Relaxed structures: Pnma BaBr2(100) on F-43m BN(100)

1 cell of BaBr2(100) on 8 of BN(100), with [010] along [01-1]; the film is strained by +3.4% and +2.9% in the plane and −3.1% along its normal. The learned potential PET-MAD placed the film on the substrate, for up to three pairs of terminations. DFT then relaxed up to 6 Å on each side of the interface, with the rest of the substrate held and the rest of the film rigid, and the same atoms of each slab alone.

The strained slab of Pnma BaBr2(100) alone (10 Ba and 20 Br atoms), relaxed in r2SCAN+rVV10:
30
Lattice="0 5.1061 0 -10.2122 0 0 0 0 32" pbc="T T F"
Br -0.152 2.517 6.549
Br -4.154 2.516 6.872
Ba -2.032 5.07 7.814
Ba -7.208 2.502 8.11
Br -8.989 5.057 8.83
Br -5.077 5.061 9.682
Br -1.617 2.509 10.193
Br -7.676 2.507 11.261
Ba -4.492 2.508 11.975
Ba -9.598 5.058 12.041
Br -2.583 5.06 12.812
Br -6.671 5.061 13.805
Br -10.156 2.489 14.203
Br -4.036 2.501 15.195
Ba -7.232 2.493 15.971
Ba -2.126 5.05 16.032
Br -9.142 5.052 16.808
Br -5.05 5.049 17.8
Br -1.571 2.513 18.197
Br -7.689 2.504 19.19
Ba -4.492 2.508 19.964
Ba -9.598 5.058 20.03
Br -2.57 5.063 20.746
Br -6.723 5.057 21.813
Br -10.184 2.504 22.322
Br -3.882 2.512 23.172
Ba -2.105 5.068 23.897
Ba -7.138 2.509 24.191
Br -9.258 5.055 25.136
Br -5.259 5.063 25.451

The interface (64 B, 10 Ba, 20 Br and 64 N atoms), relaxed in r2SCAN+rVV10:
158
Lattice="0 5.1061 0 -10.2122 0 0 0 0 48" pbc="T T F"
N -7.662 1.281 6.552
N -2.555 1.281 6.552
N -5.109 3.834 6.552
N -0.002 3.834 6.552
B -8.655 1.277 7.505
B -6.669 1.278 7.505
B -3.549 1.277 7.505
B -1.563 1.278 7.505
B -9.222 3.831 7.505
B -6.102 3.83 7.505
B -4.116 3.831 7.505
B -0.996 3.83 7.505
N -8.936 0 8.33
N -6.384 0 8.33
N -3.83 0 8.33
N -1.278 0 8.33
N -8.937 2.553 8.33
N -6.383 2.553 8.33
N -3.831 2.553 8.33
N -1.277 2.553 8.33
B -5.106 0.021 9.254
B 0 0.021 9.254
B -5.106 2.533 9.255
B 0 2.533 9.255
B -7.659 2.574 9.254
B -2.553 2.574 9.254
B -7.659 5.086 9.255
B -2.553 5.086 9.255
N -7.66 1.277 10.135
N -5.107 1.276 10.145
N -2.554 1.277 10.135
N -0.001 1.276 10.145
N -7.66 3.829 10.145
N -5.107 3.83 10.135
N -2.554 3.829 10.145
N -0.001 3.83 10.135
B -8.936 1.276 11.044
B -6.383 1.276 11.044
B -3.83 1.276 11.044
B -1.276 1.276 11.044
B -8.936 3.83 11.044
B -6.383 3.83 11.044
B -3.83 3.83 11.044
B -1.276 3.83 11.044
N -8.936 0 11.947
N -6.383 0 11.947
N -3.83 0 11.947
N -1.276 0 11.947
N -8.936 2.553 11.947
N -6.383 2.553 11.947
N -3.83 2.553 11.947
N -1.276 2.553 11.947
B -7.659 0 12.849
B -5.106 0 12.849
B -2.553 0 12.849
B 0 0 12.849
B -7.659 2.553 12.849
B -5.106 2.553 12.849
B -2.553 2.553 12.849
B 0 2.553 12.849
N -7.659 1.276 13.752
N -5.106 1.276 13.752
N -2.553 1.276 13.752
N 0 1.276 13.752
N -7.659 3.83 13.752
N -5.106 3.83 13.752
N -2.553 3.83 13.752
N 0 3.83 13.752
B -8.936 1.276 14.655
B -6.383 1.276 14.655
B -3.83 1.276 14.655
B -1.276 1.276 14.655
B -8.936 3.83 14.655
B -6.383 3.83 14.655
B -3.83 3.83 14.655
B -1.276 3.83 14.655
N -8.936 0 15.557
N -6.383 0 15.557
N -3.83 0 15.557
N -1.276 0 15.557
N -8.936 2.553 15.557
N -6.383 2.553 15.557
N -3.83 2.553 15.557
N -1.276 2.553 15.557
B -7.659 0 16.46
B -5.106 0 16.46
B -2.553 0 16.46
B 0 0 16.46
B -7.659 2.553 16.46
B -5.106 2.553 16.46
B -2.553 2.553 16.46
B 0 2.553 16.46
N -2.554 1.277 17.349
N -0.005 1.276 17.349
N -2.554 3.83 17.344
N -7.654 1.277 17.372
N -5.108 1.276 17.369
N -10.199 3.83 17.359
N -7.655 3.829 17.388
N -5.119 3.829 17.365
B -3.809 1.276 18.243
B -1.294 1.277 18.234
B -3.844 3.831 18.228
B -1.259 3.828 18.224
B -8.929 1.277 18.26
B -6.396 1.274 18.297
B -8.942 3.83 18.302
B -6.374 3.831 18.319
N -3.809 2.577 19.146
N -1.289 2.564 19.136
N -3.811 5.084 19.148
N -1.29 5.094 19.133
N -8.958 0.027 19.186
N -6.368 0.005 19.235
N -8.958 2.527 19.187
N -6.367 2.548 19.231
B -5.052 0.254 20.007
B -0.042 0.279 19.984
B -5.051 2.296 20.003
B -0.041 2.278 19.985
B -2.537 2.835 19.991
B -2.537 4.829 19.991
B -7.701 2.701 20.162
B -7.703 4.959 20.163
N -4.821 1.276 20.907
N -0.23 1.278 20.91
N -7.829 3.829 20.947
N -2.499 3.832 20.937
Br -7.573 1.278 21.732
Br -5.246 3.83 22.94
Ba -3.482 1.277 23.463
Ba -8.436 3.83 23.566
Br -0.262 1.277 24.204
Br -6.454 1.277 25.325
Br -2.781 3.829 25.721
Br -9.019 3.828 26.748
Ba -5.812 3.831 27.446
Ba -0.705 1.274 27.512
Br -3.902 1.276 28.283
Br -7.991 1.277 29.276
Br -1.264 3.812 29.673
Br -5.356 3.824 30.666
Ba -8.552 3.816 31.441
Ba -3.446 1.266 31.503
Br -0.25 1.269 32.279
Br -6.37 1.265 33.27
Br -2.891 3.836 33.668
Br -9.009 3.827 34.661
Ba -5.812 3.831 35.435
Ba -0.705 1.274 35.5
Br -3.904 1.278 36.365
Br -8.007 1.272 37.157
Br -1.294 3.828 37.623
Br -5.506 3.83 38.809
Ba -8.712 3.828 39.209
Ba -3.153 1.283 39.662
Br -10.022 1.275 40.559
Br -2.776 3.835 41.444

The strained slab of Pnma BaBr2(100) alone (10 Ba and 20 Br atoms), relaxed in r2SCAN+rVV10:
30
Lattice="0 5.1061 0 -10.2122 0 0 0 0 33.6" pbc="T T F"
Br -7.905 1.277 6.858
Br -4.945 3.827 7.782
Ba -8.235 3.83 8.645
Ba -3.592 1.273 9.069
Br -0.397 1.273 9.483
Br -6.401 1.272 10.658
Br -2.879 3.825 11.13
Br -9.002 3.824 11.919
Ba -0.702 1.27 12.846
Ba -5.808 3.826 12.78
Br -3.899 1.272 13.617
Br -7.988 1.273 14.61
Br -1.26 3.808 15.007
Br -5.352 3.819 16
Ba -3.442 1.262 16.837
Ba -8.549 3.812 16.775
Br -0.246 1.265 17.613
Br -6.367 1.261 18.605
Br -2.888 3.831 19.002
Br -9.005 3.823 19.995
Ba -0.702 1.27 20.834
Ba -5.808 3.826 20.769
Br -3.9 1.274 21.699
Br -8.004 1.268 22.491
Br -1.29 3.824 22.957
Br -5.503 3.826 24.143
Ba -8.708 3.824 24.543
Ba -3.149 1.279 24.995
Br -10.019 1.271 25.893
Br -2.772 3.83 26.777

The interface (64 B, 10 Ba, 20 Br and 64 N atoms), relaxed in r2SCAN+rVV10:
158
Lattice="0 5.1061 0 -10.2122 0 0 0 0 48" pbc="T T F"
N -7.662 1.281 6.872
N -2.555 1.281 6.872
N -5.109 3.834 6.872
N -0.002 3.834 6.872
B -8.655 1.277 7.825
B -6.669 1.278 7.825
B -3.549 1.277 7.825
B -1.563 1.278 7.825
B -9.222 3.831 7.825
B -6.102 3.83 7.825
B -4.116 3.831 7.825
B -0.996 3.83 7.825
N -8.936 0 8.65
N -6.384 0 8.65
N -3.83 0 8.65
N -1.278 0 8.65
N -8.937 2.553 8.65
N -6.383 2.553 8.65
N -3.831 2.553 8.65
N -1.277 2.553 8.65
B -5.106 0.021 9.574
B 0 0.021 9.574
B -5.106 2.533 9.575
B 0 2.533 9.575
B -7.659 2.574 9.574
B -2.553 2.574 9.574
B -7.659 5.086 9.575
B -2.553 5.086 9.575
N -7.66 1.277 10.455
N -5.107 1.276 10.465
N -2.554 1.277 10.455
N -0.001 1.276 10.465
N -7.66 3.829 10.465
N -5.107 3.83 10.455
N -2.554 3.829 10.465
N -0.001 3.83 10.455
B -8.936 1.276 11.364
B -6.383 1.276 11.364
B -3.83 1.276 11.364
B -1.276 1.276 11.364
B -8.936 3.83 11.364
B -6.383 3.83 11.364
B -3.83 3.83 11.364
B -1.276 3.83 11.364
N -8.936 0 12.267
N -6.383 0 12.267
N -3.83 0 12.267
N -1.276 0 12.267
N -8.936 2.553 12.267
N -6.383 2.553 12.267
N -3.83 2.553 12.267
N -1.276 2.553 12.267
B -7.659 0 13.17
B -5.106 0 13.17
B -2.553 0 13.17
B 0 0 13.17
B -7.659 2.553 13.17
B -5.106 2.553 13.17
B -2.553 2.553 13.17
B 0 2.553 13.17
N -7.659 1.276 14.072
N -5.106 1.276 14.072
N -2.553 1.276 14.072
N 0 1.276 14.072
N -7.659 3.83 14.072
N -5.106 3.83 14.072
N -2.553 3.83 14.072
N 0 3.83 14.072
B -8.936 1.276 14.975
B -6.383 1.276 14.975
B -3.83 1.276 14.975
B -1.276 1.276 14.975
B -8.936 3.83 14.975
B -6.383 3.83 14.975
B -3.83 3.83 14.975
B -1.276 3.83 14.975
N -8.936 0 15.878
N -6.383 0 15.878
N -3.83 0 15.878
N -1.276 0 15.878
N -8.936 2.553 15.878
N -6.383 2.553 15.878
N -3.83 2.553 15.878
N -1.276 2.553 15.878
B -7.659 0 16.78
B -5.106 0 16.78
B -2.553 0 16.78
B 0 0 16.78
B -7.659 2.553 16.78
B -5.106 2.553 16.78
B -2.553 2.553 16.78
B 0 2.553 16.78
N -10.207 1.276 17.708
N -7.661 1.277 17.686
N -5.11 1.276 17.663
N -2.546 1.276 17.679
N -10.21 3.829 17.69
N -7.663 3.829 17.689
N -5.116 3.83 17.669
N -2.559 3.83 17.677
B -3.818 1.279 18.546
B -8.924 1.278 18.633
B -6.394 1.277 18.555
B -1.281 1.28 18.621
B -8.954 3.827 18.613
B -6.368 3.831 18.564
B -3.857 3.832 18.556
B -1.265 3.825 18.591
N -6.367 0.016 19.469
N -3.854 0.018 19.457
N -6.369 2.538 19.47
N -3.849 2.54 19.456
N -8.922 2.558 19.549
N -1.292 2.569 19.516
N -8.922 5.101 19.544
N -1.292 5.089 19.505
B -5.1 0.283 20.32
B -5.098 2.285 20.319
B -7.616 2.821 20.313
B -2.591 2.834 20.288
B -7.615 4.84 20.311
B -2.592 4.831 20.283
B -0.031 0.15 20.504
B -0.029 2.413 20.511
N -7.399 3.831 21.24
N -2.774 3.835 21.2
N -5.114 1.285 21.264
N -0.109 1.279 21.3
Br -10.145 3.837 22.069
Ba -1.368 1.276 23.838
Ba -6.397 3.826 23.901
Br -3.275 3.828 24.027
Br -8.337 1.274 24.261
Br -4.772 1.273 25.721
Br -0.441 3.827 26.014
Br -7.054 3.824 27.007
Ba -8.926 1.27 27.721
Ba -3.82 3.827 27.656
Br -1.911 1.272 28.492
Br -6 1.273 29.485
Br -9.485 3.808 29.883
Br -3.364 3.819 30.876
Ba -1.454 1.262 31.712
Ba -6.561 3.812 31.651
Br -8.471 1.265 32.488
Br -4.379 1.261 33.48
Br -0.9 3.831 33.877
Br -7.018 3.823 34.871
Ba -3.82 3.827 35.644
Ba -8.926 1.27 35.71
Br -1.898 1.275 36.426
Br -6.052 1.27 37.493
Br -9.512 3.823 38.002
Br -3.211 3.83 38.853
Ba -1.433 1.28 39.578
Ba -6.466 3.827 39.871
Br -8.587 1.267 40.816
Br -4.587 1.275 41.131
